Relaxed structures: P63/mmc Re(0001) on P3121 GeO2(10-10)

4 cells of Re(0001) on 1 of GeO2(10-10), with [1-100] along [1-210]; the film is strained by +3.4% and +2.7% in the plane and −1.9% along its normal. The learned potential PET-MAD placed the film on the substrate, for up to three pairs of terminations. DFT then relaxed up to 6 Å on each side of the interface, with the rest of the substrate held and the rest of the film rigid, and the same atoms of each slab alone.

The interface (15 Ge, 30 O and 24 Re atoms), relaxed in r2SCAN+rVV10:
69
Lattice="4.9275 0 0 0 5.6507 0 0 0 46.08" pbc="T T F"
O 3.441 0.476 6.928
O 3.991 3.279 6.894
Ge 4.143 1.817 7.83
Ge 3.369 4.616 7.816
O 0.864 1.375 8.179
O 1.721 4.321 8.308
Ge 0.915 5.577 9.194
O 4.221 4.967 9.35
O 3.461 2.227 9.369
O 1.617 0.401 10.7
Ge 2.655 1.804 10.851
O 1.708 3.222 11.198
O 3.76 1.395 12.153
O 4.369 4.255 12.505
Ge 1.1 3.767 12.739
Ge 3.564 0 13.196
O 1.905 5.162 13.43
O 1.296 2.372 13.782
O 4.19 0.488 14.75
Ge 0.264 1.884 15.101
O 4.19 3.279 15.453
O 1.296 1.395 16.421
O 1.905 4.255 16.772
Ge 3.564 3.767 17.007
Ge 1.1 0 17.463
O 4.369 5.162 17.698
O 3.76 2.372 18.049
O 1.726 0.488 19.017
Ge 2.727 1.884 19.369
O 1.726 3.279 19.72
O 3.76 1.395 20.688
O 4.369 4.255 21.04
Ge 1.1 3.767 21.274
Ge 3.569 5.649 21.722
O 1.91 5.169 21.939
O 1.254 2.385 22.327
O 4.242 0.426 23.275
Ge 0.264 1.852 23.656
O 4.024 3.105 24.043
O 1.267 1.564 25.025
O 1.877 4.488 25.05
Ge 3.459 3.93 25.436
Ge 1.275 0.16 26.132
O 4.42 5.233 26.146
O 3.359 3.109 27.105
Re 4.235 4.726 28.388
Re 1.712 0.39 28.521
Re 4.235 1.759 28.507
Re 1.702 3.184 28.482
Re 3.382 0.362 30.533
Re 3.356 3.218 30.51
Re 0.898 4.617 30.523
Re 0.92 1.795 30.569
Re 1.739 0.394 32.834
Re 4.202 1.796 32.821
Re 1.738 3.224 32.816
Re 4.202 4.615 32.826
Re 3.378 0.39 34.918
Re 0.914 1.803 34.918
Re 3.378 3.216 34.918
Re 0.914 4.628 34.918
Re 1.741 0.393 37.15
Re 4.205 1.806 37.15
Re 1.741 3.219 37.15
Re 4.205 4.631 37.15
Re 3.382 0.395 39.193
Re 0.918 1.808 39.193
Re 3.382 3.221 39.193
Re 0.918 4.633 39.193

The strained slab of P63/mmc Re(0001) alone (24 Re atoms), relaxed in r2SCAN+rVV10:
24
Lattice="4.9275 0 0 0 5.6507 0 0 0 24" pbc="T T F"
Re 1.744 0.363 6.662
Re 4.208 1.774 6.662
Re 1.744 3.188 6.662
Re 4.208 4.599 6.662
Re 3.382 0.36 8.692
Re 0.918 1.774 8.692
Re 3.381 3.186 8.692
Re 0.918 4.6 8.692
Re 1.755 0.36 10.975
Re 4.218 1.772 10.974
Re 1.755 3.185 10.975
Re 4.218 4.598 10.975
Re 3.398 0.36 13.071
Re 0.935 1.772 13.071
Re 3.398 3.185 13.071
Re 0.935 4.598 13.071
Re 1.762 0.363 15.303
Re 4.225 1.776 15.303
Re 1.762 3.188 15.303
Re 4.225 4.601 15.303
Re 3.402 0.365 17.346
Re 0.939 1.778 17.346
Re 3.402 3.19 17.346
Re 0.939 4.603 17.346

The interface (15 Ge, 30 O and 24 Re atoms), relaxed in r2SCAN+rVV10:
69
Lattice="4.9275 0 0 0 5.6507 0 0 0 46.08" pbc="T T F"
O 1.282 1.756 6.514
O 1.879 4.441 6.919
Ge 1.12 0.377 7.395
Ge 3.36 4.082 7.656
O 4.401 5.41 7.769
O 3.791 2.586 8.348
O 1.827 0.457 9.072
Ge 2.71 1.862 9.566
O 1.727 3.269 9.931
O 3.753 1.383 10.876
O 4.374 4.265 11.233
Ge 1.099 3.767 11.482
Ge 3.564 0 11.931
O 1.905 5.162 12.166
O 1.296 2.372 12.518
O 4.19 0.488 13.485
Ge 0.264 1.884 13.837
O 4.19 3.279 14.189
O 1.296 1.395 15.156
O 1.905 4.255 15.508
Ge 3.564 3.767 15.742
Ge 1.1 0 16.199
O 4.369 5.162 16.433
O 3.76 2.372 16.785
O 1.726 0.488 17.752
Ge 2.727 1.884 18.104
O 1.726 3.279 18.456
O 3.76 1.395 19.424
O 4.369 4.255 19.775
Ge 1.1 3.767 20.009
Ge 3.564 0 20.466
O 1.905 5.162 20.7
O 1.296 2.372 21.052
O 4.171 0.5 22.021
Ge 0.29 1.857 22.372
O 4.291 3.288 22.781
O 1.383 1.284 23.601
O 1.99 4.153 24.16
Ge 3.657 3.687 24.357
Ge 1.218 5.618 24.726
O 4.47 5.126 25.034
O 3.919 2.281 25.319
O 1.89 0.52 26.233
Ge 3.513 1.196 26.667
O 2.59 3.885 27.802
Re 4.327 1.08 28.927
Re 1.753 2.453 28.942
Re 4.265 3.899 28.945
Re 1.741 5.363 28.912
Re 2.659 1.074 30.966
Re 0.148 2.498 31.018
Re 2.635 3.908 30.992
Re 0.161 5.3 31.005
Re 4.276 1.075 33.279
Re 1.802 2.475 33.268
Re 4.258 3.901 33.26
Re 1.798 5.319 33.274
Re 2.619 1.076 35.366
Re 0.155 2.489 35.366
Re 2.619 3.901 35.366
Re 0.155 5.314 35.366
Re 4.256 1.079 37.599
Re 1.792 2.492 37.599
Re 4.256 3.904 37.599
Re 1.792 5.317 37.599
Re 2.615 1.081 39.641
Re 0.152 2.494 39.641
Re 2.615 3.906 39.641
Re 0.152 5.319 39.641

The slab of P3121 GeO2(10-10) alone (15 Ge and 30 O atoms), relaxed in r2SCAN+rVV10:
45
Lattice="4.9275 0 0 0 5.6507 0 0 0 33.6" pbc="T T F"
O 1.282 1.756 6.906
O 1.879 4.441 7.31
Ge 1.12 0.377 7.787
Ge 3.36 4.082 8.047
O 4.401 5.41 8.16
O 3.791 2.586 8.74
O 1.827 0.457 9.463
Ge 2.71 1.862 9.957
O 1.727 3.269 10.322
O 3.753 1.383 11.268
O 4.374 4.265 11.625
Ge 1.099 3.767 11.873
Ge 3.564 0 12.323
O 1.905 5.162 12.557
O 1.296 2.372 12.909
O 4.19 0.488 13.877
Ge 0.264 1.884 14.228
O 4.19 3.279 14.58
O 1.296 1.395 15.548
O 1.905 4.255 15.899
Ge 3.564 3.767 16.134
Ge 1.1 0 16.59
O 4.369 5.162 16.825
O 3.76 2.372 17.176
O 1.726 0.488 18.144
Ge 2.727 1.884 18.496
O 1.726 3.279 18.847
O 3.76 1.395 19.815
O 4.369 4.255 20.167
Ge 1.1 3.767 20.401
Ge 3.564 0 20.858
O 1.905 5.162 21.092
O 1.296 2.372 21.444
O 4.183 0.514 22.405
Ge 0.198 1.941 22.74
O 4.083 3.355 22.891
O 1.016 1.567 24.216
O 1.779 4.445 24.254
Ge 3.406 3.839 24.409
O 4.213 5.089 25.316
O 3.36 2.393 25.431
Ge 1.706 1.95 25.779
Ge 0.93 4.791 25.773
O 1.554 0.478 26.694
O 1.014 3.287 26.678
